Relaxed structures from a DFT study of interstitial H in InP (F-43m)

They can include metastable forms, forms that only their symmetry keeps from distorting, and reference structures, such as a clean host or a free molecule. Many lattices were held, and may come from another functional. Learned potentials proposed many of the starting structures, and made any amorphous part.

A supercell with the defect (1 H, 32 In and 32 P atoms, charge +1), relaxed in r2SCAN:
65
Lattice="0 0 11.8134 0 11.8135 0 -11.8135 0 0" pbc="T T T"
In -8.835 2.949 0.025
In -2.963 8.891 0.021
H -0.854 5.026 0.883
P -4.457 1.447 1.492
P -10.325 1.469 1.477
P -7.363 4.43 1.477
P -10.287 7.428 1.508
P -4.432 7.389 1.473
P -7.371 10.344 1.495
P -1.474 10.355 1.473
P -1.682 4.21 1.697
In -11.763 2.872 3.035
In -5.919 2.944 2.963
In -8.835 5.882 2.958
In -3.033 5.952 3.03
In -5.911 8.858 2.961
In -0.025 8.887 2.953
In -8.86 11.808 2.965
In -2.963 11.804 2.961
P -7.387 1.469 4.438
P -10.325 4.43 4.438
P -7.386 7.38 4.433
P -1.47 7.388 4.431
P -10.34 10.331 4.432
P -4.434 10.33 4.434
P -1.491 1.446 4.46
P -4.458 4.415 4.46
In -5.908 -0.001 5.908
In -8.86 2.942 5.912
In -2.963 2.946 5.916
In -11.806 5.915 5.902
In -5.919 5.91 5.915
In -8.857 8.867 5.903
In -2.962 8.86 5.903
In -11.81 11.804 5.917
P -10.339 1.474 7.389
P -4.434 1.473 7.39
P -7.371 4.413 7.376
P -1.473 4.434 7.365
P -10.332 7.386 7.382
P -4.431 7.383 7.383
P -7.383 10.337 7.384
P -1.497 10.348 7.372
In -0.024 2.953 8.833
In -8.815 5.915 8.815
In -2.963 5.886 8.829
In -11.808 8.909 8.811
In -8.856 0.005 8.855
In -2.962 0.005 8.86
In -5.91 2.946 8.861
In -5.904 8.867 8.853
P -7.385 1.474 10.341
P -1.47 1.476 10.332
P -10.286 4.398 10.293
P -4.432 4.434 10.331
P -7.379 7.389 10.333
P -1.516 7.435 10.285
P -10.332 10.339 10.334
P -4.431 10.337 10.337
In -11.46 6.273 11.448
In -11.807 0.006 11.805
In -3.033 2.877 11.768
In -5.906 5.915 11.805
In -8.816 8.907 11.806
In -5.918 11.805 11.81

A supercell with the defect (1 H, 32 In and 32 P atoms, charge +1), relaxed in HSE06:
65
Lattice="0 0 11.8134 0 11.8135 0 -11.8135 0 0" pbc="T T T"
In -8.834 2.949 0.027
In -2.962 8.89 0.022
H -0.857 5.015 0.893
P -4.458 1.446 1.492
P -10.328 1.47 1.477
P -7.362 4.432 1.475
P -10.284 7.431 1.507
P -4.432 7.389 1.473
P -7.372 10.346 1.494
P -1.474 10.356 1.472
P -1.689 4.204 1.703
In -11.766 2.867 3.041
In -5.919 2.943 2.962
In -8.834 5.881 2.958
In -3.035 5.95 3.032
In -5.911 8.859 2.96
In -0.024 8.888 2.953
In -8.861 11.808 2.964
In -2.963 11.802 2.961
P -7.389 1.471 4.436
P -10.328 4.43 4.436
P -7.386 7.38 4.432
P -1.471 7.389 4.43
P -10.34 10.332 4.432
P -4.435 10.33 4.434
P -1.493 1.443 4.464
P -4.459 4.414 4.461
In -5.908 0 5.907
In -8.86 2.943 5.912
In -2.963 2.946 5.918
In -11.806 5.916 5.901
In -5.918 5.91 5.916
In -8.856 8.866 5.902
In -2.962 8.86 5.903
In -11.81 11.802 5.918
P -10.339 1.474 7.388
P -4.436 1.474 7.39
P -7.372 4.414 7.375
P -1.472 4.435 7.365
P -10.333 7.389 7.381
P -4.43 7.383 7.383
P -7.382 10.338 7.382
P -1.498 10.348 7.373
In -0.022 2.954 8.832
In -8.813 5.916 8.812
In -2.961 5.885 8.83
In -11.809 8.91 8.811
In -8.855 0.005 8.855
In -2.962 0.005 8.86
In -5.911 2.947 8.862
In -5.903 8.868 8.852
P -7.386 1.476 10.34
P -1.471 1.478 10.331
P -10.283 4.4 10.29
P -4.432 4.434 10.331
P -7.378 7.39 10.331
P -1.513 7.435 10.285
P -10.333 10.34 10.333
P -4.43 10.337 10.337
In -11.453 6.275 11.445
In -11.807 0.007 11.805
In -3.034 2.875 11.77
In -5.904 5.916 11.804
In -8.815 8.908 11.805
In -5.918 11.804 11.81

A supercell with the defect (1 H, 32 In and 32 P atoms, charge +1), relaxed in PBEsol:
65
Lattice="0 0 11.8134 0 11.8135 0 -11.8135 0 0" pbc="T T T"
In -8.835 2.95 0.027
In -2.964 8.895 0.022
H -0.846 5.02 0.887
P -4.459 1.446 1.492
P -10.324 1.467 1.477
P -7.36 4.431 1.476
P -10.284 7.429 1.508
P -4.431 7.389 1.473
P -7.372 10.343 1.494
P -1.473 10.357 1.473
P -1.69 4.196 1.711
In -11.761 2.866 3.041
In -5.918 2.944 2.964
In -8.834 5.879 2.956
In -3.032 5.951 3.03
In -5.91 8.857 2.96
In -0.022 8.889 2.951
In -8.859 11.807 2.965
In -2.964 11.803 2.961
P -7.387 1.469 4.438
P -10.324 4.43 4.439
P -7.388 7.38 4.431
P -1.469 7.39 4.43
P -10.34 10.333 4.433
P -4.435 10.33 4.434
P -1.493 1.444 4.464
P -4.46 4.416 4.462
In -8.859 2.942 5.913
In -2.964 2.947 5.917
In -11.806 5.917 5.9
In -5.922 5.91 5.916
In -8.857 8.867 5.902
In -2.961 8.859 5.902
In -11.81 11.803 5.919
In -5.908 11.812 5.908
P -10.339 1.474 7.389
P -4.435 1.473 7.39
P -7.372 4.412 7.377
P -1.473 4.435 7.363
P -10.331 7.388 7.381
P -4.433 7.384 7.381
P -7.383 10.338 7.383
P -1.498 10.348 7.372
In -0.023 2.956 8.832
In -8.816 5.917 8.816
In -2.964 5.885 8.825
In -11.807 8.908 8.812
In -8.857 0.005 8.855
In -2.962 0.005 8.86
In -5.91 2.946 8.863
In -5.903 8.868 8.852
P -7.386 1.475 10.34
P -1.47 1.477 10.33
P -10.284 4.399 10.291
P -4.431 4.434 10.33
P -7.377 7.389 10.331
P -1.523 7.44 10.28
P -10.332 10.34 10.333
P -4.433 10.339 10.336
In -11.463 6.277 11.443
In -11.807 0.008 11.804
In -3.032 2.877 11.769
In -5.904 5.916 11.804
In -8.816 8.905 11.803
In -5.92 11.805 11.811

A supercell with the defect (1 H, 32 In and 32 P atoms, charge +1), relaxed in RPBE:
65
Lattice="0 0 11.8134 0 11.8135 0 -11.8135 0 0" pbc="T T T"
In -8.834 2.951 0.029
In -2.965 8.895 0.023
H -0.846 5.025 0.882
P -4.456 1.448 1.491
P -10.324 1.467 1.476
P -7.358 4.43 1.478
P -10.286 7.427 1.513
P -4.432 7.39 1.472
P -7.37 10.345 1.495
P -1.473 10.357 1.473
P -1.681 4.208 1.699
In -11.758 2.87 3.037
In -5.916 2.942 2.965
In -8.834 5.879 2.956
In -3.03 5.955 3.026
In -5.91 8.858 2.961
In -0.025 8.888 2.952
In -8.86 11.807 2.965
In -2.964 11.804 2.96
P -7.388 1.468 4.438
P -10.324 4.431 4.439
P -7.389 7.381 4.432
P -1.469 7.39 4.431
P -10.34 10.331 4.432
P -4.435 10.33 4.434
P -1.492 1.446 4.461
P -4.456 4.416 4.459
In -8.86 2.942 5.913
In -2.964 2.946 5.915
In -11.806 5.917 5.901
In -5.92 5.912 5.913
In -8.859 8.867 5.904
In -2.962 8.86 5.903
In -11.81 11.804 5.917
In -5.908 11.812 5.909
P -10.34 1.474 7.389
P -4.435 1.473 7.39
P -7.37 4.411 7.375
P -1.473 4.434 7.363
P -10.332 7.386 7.385
P -4.433 7.384 7.383
P -7.384 10.337 7.384
P -1.498 10.349 7.372
In -0.025 2.954 8.832
In -8.816 5.911 8.815
In -2.965 5.883 8.825
In -11.811 8.907 8.814
In -8.858 0.005 8.855
In -2.962 0.004 8.86
In -5.91 2.946 8.863
In -5.907 8.867 8.854
P -7.388 1.476 10.341
P -1.469 1.476 10.331
P -10.286 4.393 10.294
P -4.432 4.435 10.331
P -7.381 7.387 10.333
P -1.527 7.436 10.284
P -10.331 10.337 10.334
P -4.433 10.338 10.336
In -11.46 6.278 11.442
In -11.805 0.006 11.803
In -3.03 2.88 11.766
In -5.905 5.916 11.804
In -8.816 8.905 11.809
In -5.919 11.807 11.809
